Relaxed surfaces of Mg2RuFeP4O14 (P-1)

Miller indices refer to the conventional cell with roughly a = 7.0 Å, b = 8.3 Å, c = 9.1 Å, alpha = 89.8°, beta = 113.5°, gamma = 89.5°. A slab's termination, or an adsorbate's site, needn't be the most stable one. Unless it was free, the lattice is the bulk crystal's, which may come from another functional.

A (110) slab (4 Fe, 8 Mg, 56 O, 16 P and 4 Ru atoms), relaxed in RPBE with the first 34 atoms held:
88
Lattice="9.287 0 0 -2.831 10.7264 0 0 0 24.1335" pbc="T T F"
O 1.845 5.442 10.055
P 6.276 9.553 10.308
P 0.834 4.333 10.428
P 1.589 9.323 10.511
P 5.479 4.057 10.653
Fe 7.564 6.4 10.746
O 6.887 8.262 10.836
Mg 2.226 1.108 11.012
O 1.491 3.095 11.056
Mg 3.286 6.64 11.218
Ru 7.205 1.401 11.283
O -0.333 4.89 11.303
O 5.236 10.138 11.295
O 4.317 4.799 11.396
O 2.652 8.611 11.38
O 0.584 10.124 11.369
O 6.452 3.371 11.637
O 3.785 1.965 12.496
O 5.919 0.537 12.738
O 1.282 0.446 12.83
O 2.17 5.924 12.838
O 6.821 5.938 12.764
O 4.754 7.451 12.754
Ru 3.031 3.935 12.851
Mg 4.119 9.422 12.916
O -0.541 2.241 13.078
Mg 8.01 4.228 13.122
O 0.518 7.801 13.297
Fe -0.158 9.662 13.387
P 4.757 1.279 13.481
P 5.817 6.739 13.623
P 0.116 1.003 13.705
P 1.13 6.509 13.826
O 5.561 10.62 14.078
O 3.876 8.86 7.136
O 4.808 1.827 7.405
O 7.662 3.682 7.44
O 5.687 7.05 7.368
Ru 2.905 10.665 7.423
O 0.182 1.793 7.495
O 1.19 7.131 7.504
O -0.426 9.169 7.737
O 3.441 3.955 7.887
Mg 6.927 5.522 7.886
Mg 1.494 0.332 8.074
Fe 2.491 5.757 8.13
P 4.722 7.981 8.1
P -0.719 2.763 8.28
P 0.089 7.848 8.326
P 3.92 2.593 8.411
O -1.022 6.806 8.688
O 5.553 9.186 8.893
O 2.823 1.638 8.961
O 0.283 3.907 8.978
O 3.859 7.173 9.119
O 7.848 2.021 9.424
O 2.227 10.225 9.461
O 4.86 2.885 9.746
O 6.204 5.089 9.751
O 0.722 8.132 9.817
O -1.987 10.644 9.916
O 0.105 5.419 14.217
O 6.684 7.931 14.316
O 4.033 0.247 14.383
O 5.377 2.451 14.387
O 2.389 3.315 14.71
O 5.18 5.837 14.672
O 3.546 8.889 15.014
O 0.667 1.428 15.155
O 7.413 3.698 15.172
O 1.852 6.876 15.241
O -0.86 9.256 15.446
P 6.317 2.743 15.723
P -1.971 8.214 15.807
P 1.669 2.573 15.853
P 2.684 8.081 16.033
Fe 4.914 10.306 16.004
Mg -0.545 5.003 16.059
O 6.795 1.381 16.247
Mg 0.478 10.541 16.247
O -1.457 6.892 16.397
O 0.768 3.543 16.639
O 6.214 8.931 16.629
O 2.574 1.653 16.694
O 5.428 3.51 16.728
Ru 4.503 5.4 16.713
O 1.718 9.013 16.766
O 3.53 7.202 16.997

A (110) slab (4 Fe, 8 Mg, 56 O, 16 P and 4 Ru atoms), relaxed in RPBE with the first 57 atoms held:
88
Lattice="9.287 0 0 -2.831 10.7264 0 0 0 24.1335" pbc="T T F"
O 3.876 8.86 5.886
O 5.687 7.05 6.118
O 0.182 1.793 6.245
O 4.808 1.827 6.155
O 7.662 3.682 6.19
Ru 2.905 10.665 6.173
O 1.19 7.131 6.254
O -0.426 9.169 6.487
O 3.441 3.955 6.637
Mg 6.927 5.522 6.636
Mg 1.494 0.332 6.824
Fe 2.491 5.757 6.88
P 4.722 7.981 6.85
P -0.719 2.763 7.03
P 0.089 7.848 7.076
P 3.92 2.593 7.161
O -1.022 6.806 7.438
O 5.553 9.186 7.643
O 2.823 1.638 7.711
O 0.283 3.907 7.728
O 3.859 7.173 7.869
O 7.848 2.021 8.174
O 2.227 10.225 8.211
O 4.86 2.885 8.496
O 6.204 5.089 8.501
O 0.722 8.132 8.567
O -1.987 10.644 8.666
O 1.845 5.442 8.805
P 6.276 9.553 9.058
P 0.834 4.333 9.178
P 1.589 9.323 9.261
P 5.479 4.057 9.403
Fe 7.564 6.4 9.496
O 6.887 8.262 9.586
Mg 2.226 1.108 9.762
O 1.491 3.095 9.806
Ru 7.205 1.401 10.033
Mg 3.286 6.64 9.968
O 5.236 10.138 10.045
O 4.317 4.799 10.146
O -0.333 4.89 10.053
O 2.652 8.611 10.13
O 0.584 10.124 10.119
O 6.452 3.371 10.387
O 3.785 1.965 11.246
O 5.919 0.537 11.488
O 6.821 5.938 11.514
O 4.754 7.451 11.504
O 1.282 0.446 11.58
Ru 3.031 3.935 11.601
O 2.17 5.924 11.588
Mg 4.119 9.422 11.666
O -0.541 2.241 11.828
Mg 8.01 4.228 11.872
O 0.518 7.801 12.047
Fe -0.158 9.662 12.137
P 4.757 1.279 12.231
P 5.775 6.69 12.376
P 0.113 1.011 12.46
P 1.142 6.527 12.589
O 5.555 10.607 12.791
O 0.116 5.434 12.982
O 4.032 0.245 13.133
O 5.375 2.45 13.138
O 6.628 7.874 13.114
O 5.113 5.758 13.38
O 2.375 3.292 13.451
O 3.554 8.898 13.77
O 0.645 1.418 13.918
O 7.414 3.703 13.917
O 1.866 6.891 13.997
O -0.871 9.222 14.186
P 6.321 2.744 14.469
P 1.663 2.564 14.607
P -1.989 8.192 14.572
Fe 4.93 10.308 14.737
Mg -0.543 5.002 14.814
P 2.696 8.092 14.792
O 6.808 1.384 14.988
Mg 0.464 10.522 14.991
O -1.474 6.876 15.18
O 2.566 1.638 15.442
O 0.77 3.539 15.394
O 6.218 8.94 15.398
O 5.436 3.509 15.479
Ru 4.515 5.403 15.474
O 1.725 9.018 15.524
O 3.546 7.21 15.75

A (110) slab with H added as an adsorbate (4 Fe, 1 H, 8 Mg, 56 O, 16 P and 4 Ru atoms, net moment 1.1 μB), relaxed in RPBE with the first 57 atoms held:
89
Lattice="9.287 0 0 -2.831 10.7264 0 0 0 24.1335" pbc="T T F"
O 3.876 8.86 5.886
O 5.687 7.05 6.118
O 0.182 1.793 6.245
O 4.808 1.827 6.155
O 7.662 3.682 6.19
Ru 2.905 10.665 6.173
O 1.19 7.131 6.254
O -0.426 9.169 6.487
O 3.441 3.955 6.637
Mg 6.927 5.522 6.636
Mg 1.494 0.332 6.824
Fe 2.491 5.757 6.88
P 4.722 7.981 6.85
P -0.719 2.763 7.03
P 0.089 7.848 7.076
P 3.92 2.593 7.161
O -1.022 6.806 7.438
O 5.553 9.186 7.643
O 2.823 1.638 7.711
O 0.283 3.907 7.728
O 3.859 7.173 7.869
O 7.848 2.021 8.174
O 2.227 10.225 8.211
O 4.86 2.885 8.496
O 6.204 5.089 8.501
O 0.722 8.132 8.567
O -1.987 10.644 8.666
O 1.845 5.442 8.805
P 6.276 9.553 9.058
P 0.834 4.333 9.178
P 1.589 9.323 9.261
P 5.479 4.057 9.403
Fe 7.564 6.4 9.496
O 6.887 8.262 9.586
Mg 2.226 1.108 9.762
O 1.491 3.095 9.806
Ru 7.205 1.401 10.033
Mg 3.286 6.64 9.968
O 5.236 10.138 10.045
O 4.317 4.799 10.146
O -0.333 4.89 10.053
O 2.652 8.611 10.13
O 0.584 10.124 10.119
O 6.452 3.371 10.387
O 3.785 1.965 11.246
O 5.919 0.537 11.488
O 6.821 5.938 11.514
O 4.754 7.451 11.504
O 1.282 0.446 11.58
Ru 3.031 3.935 11.601
O 2.17 5.924 11.588
Mg 4.119 9.422 11.666
O -0.541 2.241 11.828
Mg 8.01 4.228 11.872
O 0.518 7.801 12.047
Fe -0.158 9.662 12.137
P 4.757 1.279 12.231
P 5.779 6.697 12.384
P 0.113 1.012 12.461
P 1.142 6.527 12.588
O 5.55 10.611 12.789
O 0.118 5.437 12.986
O 4.036 0.245 13.134
O 5.373 2.461 13.125
O 6.647 7.894 13.093
O 2.36 3.284 13.43
O 5.136 5.791 13.416
O 3.555 8.914 13.744
O 0.639 1.413 13.92
O 7.415 3.715 13.905
O 1.878 6.892 13.99
O -0.855 9.233 14.181
P 6.309 2.772 14.456
P 1.663 2.563 14.601
P -1.983 8.207 14.559
Fe 4.927 10.334 14.738
Mg -0.545 5.011 14.821
P 2.72 8.088 14.766
O 6.783 1.414 14.994
Mg 0.484 10.519 15.001
O -1.472 6.894 15.17
O 2.575 1.638 15.425
O 0.767 3.536 15.383
O 5.419 3.558 15.446
O 6.222 8.965 15.374
Ru 4.507 5.407 15.518
O 1.761 9.004 15.526
O 3.609 7.21 15.698
H 4.027 5.053 16.996

A (110) slab with H added as an adsorbate (4 Fe, 1 H, 8 Mg, 56 O, 16 P and 4 Ru atoms, net moment 4.2 μB), relaxed in RPBE with the first 57 atoms held:
89
Lattice="9.287 0 0 -2.831 10.7264 0 0 0 24.1335" pbc="T T F"
O 3.876 8.86 5.886
O 5.687 7.05 6.118
O 0.182 1.793 6.245
O 4.808 1.827 6.155
O 7.662 3.682 6.19
Ru 2.905 10.665 6.173
O 1.19 7.131 6.254
O -0.426 9.169 6.487
O 3.441 3.955 6.637
Mg 6.927 5.522 6.636
Mg 1.494 0.332 6.824
Fe 2.491 5.757 6.88
P 4.722 7.981 6.85
P -0.719 2.763 7.03
P 0.089 7.848 7.076
P 3.92 2.593 7.161
O -1.022 6.806 7.438
O 5.553 9.186 7.643
O 2.823 1.638 7.711
O 0.283 3.907 7.728
O 3.859 7.173 7.869
O 7.848 2.021 8.174
O 2.227 10.225 8.211
O 4.86 2.885 8.496
O 6.204 5.089 8.501
O 0.722 8.132 8.567
O -1.987 10.644 8.666
O 1.845 5.442 8.805
P 6.276 9.553 9.058
P 0.834 4.333 9.178
P 1.589 9.323 9.261
P 5.479 4.057 9.403
Fe 7.564 6.4 9.496
O 6.887 8.262 9.586
Mg 2.226 1.108 9.762
O 1.491 3.095 9.806
Ru 7.205 1.401 10.033
Mg 3.286 6.64 9.968
O 5.236 10.138 10.045
O 4.317 4.799 10.146
O -0.333 4.89 10.053
O 2.652 8.611 10.13
O 0.584 10.124 10.119
O 6.452 3.371 10.387
O 3.785 1.965 11.246
O 5.919 0.537 11.488
O 6.821 5.938 11.514
O 4.754 7.451 11.504
O 1.282 0.446 11.58
Ru 3.031 3.935 11.601
O 2.17 5.924 11.588
Mg 4.119 9.422 11.666
O -0.541 2.241 11.828
Mg 8.01 4.228 11.872
O 0.518 7.801 12.047
Fe -0.158 9.662 12.137
P 4.757 1.279 12.231
P 5.754 6.667 12.385
P 0.105 0.99 12.487
P 1.104 6.509 12.577
O 5.493 10.568 12.688
O 0.036 5.442 12.904
O 4.009 0.273 13.146
O 5.412 2.435 13.126
O 6.604 7.854 13.151
O 2.261 3.584 13.325
O 5.125 5.692 13.374
O 3.414 8.759 13.597
O 0.535 1.205 13.979
O 7.435 3.728 13.972
O 1.718 6.83 14.018
O -0.824 9.191 14.173
P 6.362 2.728 14.484
P -1.993 8.211 14.581
P 2.739 7.965 14.709
Fe 5.449 10.705 14.719
Mg -0.537 5.168 14.811
H 1.767 1.838 14.942
P 2.472 3.832 14.923
Mg 0.689 10.247 14.914
O 6.896 1.369 14.97
O -1.511 6.918 15.238
Ru 4.253 5.089 15.311
O 2.584 2.216 15.389
O 6.273 9.048 15.393
O 5.425 3.347 15.518
O 1.103 4.292 15.494
O 3.605 7.031 15.583
O 1.862 8.883 15.592

A (110) slab with H added as an adsorbate (4 Fe, 1 H, 8 Mg, 56 O, 16 P and 4 Ru atoms, net moment 2.9 μB), relaxed in RPBE with the first 57 atoms held:
89
Lattice="9.287 0 0 -2.831 10.7264 0 0 0 24.1335" pbc="T T F"
O 3.876 8.86 5.886
O 5.687 7.05 6.118
O 0.182 1.793 6.245
O 4.808 1.827 6.155
O 7.662 3.682 6.19
Ru 2.905 10.665 6.173
O 1.19 7.131 6.254
O -0.426 9.169 6.487
O 3.441 3.955 6.637
Mg 6.927 5.522 6.636
Mg 1.494 0.332 6.824
Fe 2.491 5.757 6.88
P 4.722 7.981 6.85
P -0.719 2.763 7.03
P 0.089 7.848 7.076
P 3.92 2.593 7.161
O -1.022 6.806 7.438
O 5.553 9.186 7.643
O 2.823 1.638 7.711
O 0.283 3.907 7.728
O 3.859 7.173 7.869
O 7.848 2.021 8.174
O 2.227 10.225 8.211
O 4.86 2.885 8.496
O 6.204 5.089 8.501
O 0.722 8.132 8.567
O -1.987 10.644 8.666
O 1.845 5.442 8.805
P 6.276 9.553 9.058
P 0.834 4.333 9.178
P 1.589 9.323 9.261
P 5.479 4.057 9.403
Fe 7.564 6.4 9.496
O 6.887 8.262 9.586
Mg 2.226 1.108 9.762
O 1.491 3.095 9.806
Ru 7.205 1.401 10.033
Mg 3.286 6.64 9.968
O 5.236 10.138 10.045
O 4.317 4.799 10.146
O -0.333 4.89 10.053
O 2.652 8.611 10.13
O 0.584 10.124 10.119
O 6.452 3.371 10.387
O 3.785 1.965 11.246
O 5.919 0.537 11.488
O 6.821 5.938 11.514
O 4.754 7.451 11.504
O 1.282 0.446 11.58
Ru 3.031 3.935 11.601
O 2.17 5.924 11.588
Mg 4.119 9.422 11.666
O -0.541 2.241 11.828
Mg 8.01 4.228 11.872
O 0.518 7.801 12.047
Fe -0.158 9.662 12.137
P 4.757 1.279 12.231
P 5.801 6.723 12.366
P 0.104 1.004 12.454
P 1.147 6.533 12.592
O 5.545 10.596 12.769
O 0.119 5.447 12.993
O 4.033 0.243 13.132
O 5.363 2.458 13.138
O 6.626 7.89 13.117
O 2.282 3.219 13.373
O 5.139 5.743 13.372
O 3.535 8.937 13.703
O 0.606 1.375 13.935
O 7.434 3.707 13.855
O 1.868 6.921 13.995
O -0.845 9.195 14.213
P 6.33 2.778 14.45
P 1.637 2.533 14.586
P -1.989 8.204 14.595
Fe 4.922 10.348 14.721
H 3.393 4.828 14.848
Mg -0.54 4.977 14.81
P 2.726 8.116 14.751
O 6.805 1.419 14.987
Mg 0.492 10.521 14.99
O -1.531 6.861 15.189
Ru 4.668 5.544 15.286
O 2.566 1.628 15.414
O 0.758 3.512 15.385
O 6.216 8.97 15.39
O 5.515 3.604 15.458
O 1.778 9.027 15.532
O 3.675 7.281 15.666
